Relaxed surfaces of Ta (Im-3m)

Miller indices refer to the conventional cell with roughly a = 3.3 Å. A slab's termination, or an adsorbate's site, needn't be the most stable one. Unless it was free, the lattice is the bulk crystal's, which may come from another functional.

A (210) slab (Ta42), relaxed in r2SCAN:
42
Lattice="3.3048 0 0 0 14.7796 0 0 0 30.4186" pbc="T T F"
Ta 0 14.739 7.766
Ta 1.652 12.6 8.311
Ta 1.652 5.214 8.415
Ta 0 3.026 8.907
Ta 0 10.415 8.971
Ta 1.652 8.223 9.639
Ta 1.652 0.765 9.711
Ta 0 5.926 10.383
Ta 0 13.316 10.456
Ta 1.652 3.718 11.092
Ta 1.652 11.073 11.147
Ta 0 8.872 11.841
Ta 0 1.509 11.915
Ta 1.652 6.659 12.606
Ta 1.652 14.053 12.676
Ta 0 4.443 13.359
Ta 0 11.818 13.368
Ta 1.652 2.232 14.097
Ta 1.652 9.602 14.089
Ta 0 7.392 14.818
Ta 0 0.004 14.858
Ta 1.652 5.169 15.561
Ta 1.652 12.56 15.601
Ta 0 2.941 16.322
Ta 0 10.351 16.33
Ta 1.652 0.73 17.059
Ta 1.652 8.135 17.05
Ta 0 5.9 17.742
Ta 0 13.294 17.813
Ta 1.652 3.664 18.503
Ta 1.652 11.081 18.578
Ta 0 1.455 19.327
Ta 0 8.88 19.272
Ta 1.652 6.637 19.963
Ta 1.652 14.026 20.035
Ta 0 4.407 20.707
Ta 0 11.73 20.78
Ta 1.652 9.538 21.447
Ta 1.652 2.147 21.511
Ta 0 14.738 22.004
Ta 0 7.352 22.108
Ta 1.652 5.213 22.653

A (431) slab (Ta24), relaxed in r2SCAN:
24
Lattice="2.8621 0 0 0.954 9.7292 0 0 0 29.807" pbc="T T F"
Ta 3.774 9.659 7.678
Ta 1.942 7.163 8.219
Ta 2.811 4.558 8.791
Ta 1.006 1.887 9.356
Ta 2.868 8.993 10.109
Ta 0.959 6.349 10.701
Ta 1.904 3.73 11.291
Ta 2.871 1.142 12.006
Ta 1.904 8.233 12.645
Ta 2.857 5.599 13.267
Ta 0.967 2.997 13.924
Ta 1.928 0.383 14.583
Ta 0.934 7.475 15.224
Ta 1.895 4.862 15.883
Ta 2.867 2.259 16.54
Ta 1.912 9.354 17.162
Ta 2.853 6.716 17.801
Ta 0.958 4.128 18.516
Ta 1.903 1.509 19.106
Ta 0.948 8.595 19.698
Ta 1.856 5.971 20.451
Ta 2.913 3.3 21.016
Ta 0.92 0.695 21.588
Ta 2.905 7.928 22.129

A (431) slab (Ta48), relaxed in r2SCAN:
48
Lattice="2.8621 0 0 -0.954 19.4583 0 0 0 30.4551" pbc="T T F"
Ta 1.86 19.372 7.694
Ta 1.866 7.039 8.296
Ta 0.024 16.878 8.251
Ta 0.018 4.543 8.791
Ta 0.942 14.273 8.869
Ta 0.994 1.881 9.378
Ta 1.876 11.664 9.417
Ta 0.063 8.988 9.989
Ta 0.954 18.722 10.129
Ta 0.965 6.359 10.719
Ta 1.91 16.088 10.745
Ta 1.928 3.732 11.302
Ta -0.007 13.452 11.342
Ta 0.961 10.841 11.926
Ta 0.005 1.141 12.021
Ta 1.927 8.247 12.62
Ta -0.009 17.965 12.676
Ta 0.013 5.619 13.26
Ta 0.937 15.32 13.304
Ta 0.97 2.996 13.916
Ta 1.902 12.708 13.924
Ta 1.912 0.378 14.603
Ta 0.031 10.112 14.551
Ta 0.981 7.501 15.201
Ta 1.881 17.196 15.254
Ta 1.904 4.861 15.852
Ta -0.031 14.585 15.904
Ta -0.016 2.243 16.539
Ta 0.96 11.99 16.531
Ta 1.925 9.377 17.151
Ta -0.013 19.078 17.195
Ta 0.009 6.732 17.779
Ta 0.935 16.45 17.835
Ta 0.949 4.098 18.435
Ta 1.901 13.856 18.529
Ta 0.007 11.245 19.113
Ta 1.888 1.507 19.153
Ta 0.952 8.609 19.71
Ta 1.897 18.339 19.737
Ta 1.909 5.976 20.326
Ta -0.063 15.709 20.466
Ta 0.986 13.033 21.038
Ta -0.039 3.358 21.077
Ta 1.92 10.424 21.586
Ta 0.936 0.696 21.664
Ta -0.024 7.82 22.204
Ta 0.996 17.658 22.159
Ta 1.002 5.325 22.761

A (321) slab (Ta18), relaxed in r2SCAN:
18
Lattice="2.8621 0 0 -0.954 7.1392 0 0 0 29.9153" pbc="T T F"
Ta 1.834 7.091 7.675
Ta -0.001 4.653 8.387
Ta 0.99 2.046 9.193
Ta 0.946 6.63 10.152
Ta 1.916 4.063 10.956
Ta 0 1.535 11.879
Ta -0.002 6.114 12.748
Ta 0.968 3.563 13.621
Ta 1.916 1.026 14.521
Ta 1.9 5.603 15.394
Ta -0.014 3.066 16.295
Ta 0.956 0.515 17.168
Ta 0.954 5.094 18.036
Ta 1.9 2.566 18.96
Ta -0.946 7.138 19.763
Ta -0.036 4.583 20.722
Ta 0.956 1.976 21.529
Ta 1.028 6.677 22.24

A (210) slab (Ta21), relaxed in r2SCAN:
21
Lattice="3.3048 0 0 0 7.3898 0 0 0 29.6796" pbc="T T F"
Ta 0 0.008 7.735
Ta 1.652 5.238 8.223
Ta 0 3.031 8.917
Ta 1.652 0.769 9.695
Ta 0 5.919 10.389
Ta 1.652 3.714 11.115
Ta 0 1.507 11.896
Ta 1.652 6.66 12.647
Ta 0 4.442 13.342
Ta 1.652 2.226 14.102
Ta 0 0 14.84
Ta 1.652 5.163 15.577
Ta 0 2.948 16.338
Ta 1.652 0.73 17.033
Ta 0 5.883 17.783
Ta 1.652 3.676 18.565
Ta 0 1.471 19.291
Ta 1.652 6.621 19.985
Ta 0 4.359 20.763
Ta 1.652 2.152 21.456
Ta 0 7.381 21.945

A (332) slab (Ta22), relaxed in r2SCAN:
22
Lattice="4.6737 0 0 0 5.4804 0 0 0 29.6964" pbc="T T F"
Ta 0 0.031 7.789
Ta 2.337 1.598 8.251
Ta 0 2.904 8.912
Ta 2.337 4.52 9.453
Ta 0 0.494 10.344
Ta 2.337 2.017 10.98
Ta 0 3.499 11.685
Ta 2.337 4.986 12.372
Ta 0 1.016 13.077
Ta 2.337 2.499 13.78
Ta 0 3.99 14.48
Ta 2.337 5.476 15.217
Ta 0 1.486 15.917
Ta 2.337 2.97 16.62
Ta 0 4.481 17.324
Ta 2.337 0.487 18.011
Ta 0 1.968 18.716
Ta 2.337 3.492 19.352
Ta 0 4.946 20.243
Ta 2.337 1.082 20.784
Ta 0 2.387 21.446
Ta 2.337 3.955 21.908

A (510) slab (Ta24), relaxed in r2SCAN:
24
Lattice="3.3048 0 0 -1.6524 8.4257 0 0 0 29.807" pbc="T T F"
Ta 0 0.092 7.675
Ta 0 3.278 8.296
Ta 0 6.543 8.702
Ta 1.652 1.304 9.416
Ta 1.652 4.579 10.004
Ta 1.652 7.795 10.664
Ta 0 2.62 11.316
Ta 0 5.842 11.959
Ta 1.652 0.662 12.661
Ta 1.652 3.901 13.299
Ta 1.652 7.125 13.915
Ta 0 1.943 14.582
Ta 0 5.187 15.225
Ta 1.652 0.004 15.892
Ta 1.652 3.228 16.508
Ta 1.652 6.468 17.146
Ta 0 1.288 17.848
Ta 0 4.51 18.491
Ta 0 7.76 19.143
Ta 1.652 2.55 19.803
Ta 1.652 5.825 20.391
Ta 0 0.587 21.105
Ta 0 3.852 21.511
Ta 0 7.037 22.132

A (411) slab (Ta20), relaxed in r2SCAN:
20
Lattice="4.6737 0 0 -2.3369 4.9572 0 0 0 29.7002" pbc="T T F"
Ta 0 0.155 7.694
Ta 2.337 2.261 8.332
Ta 0 4.444 8.979
Ta 0 1.69 9.8
Ta 2.337 3.912 10.503
Ta 2.337 1.131 11.331
Ta 0 3.324 12.125
Ta 0 0.55 12.906
Ta 2.337 2.761 13.669
Ta 2.337 0.007 14.474
Ta 0 2.196 15.226
Ta 2.337 4.4 16.031
Ta 2.337 1.653 16.794
Ta 0 3.837 17.575
Ta 0 1.072 18.369
Ta 2.337 3.249 19.198
Ta 2.337 0.513 19.9
Ta 0 2.717 20.721
Ta 2.337 4.9 21.368
Ta 2.337 2.048 22.007
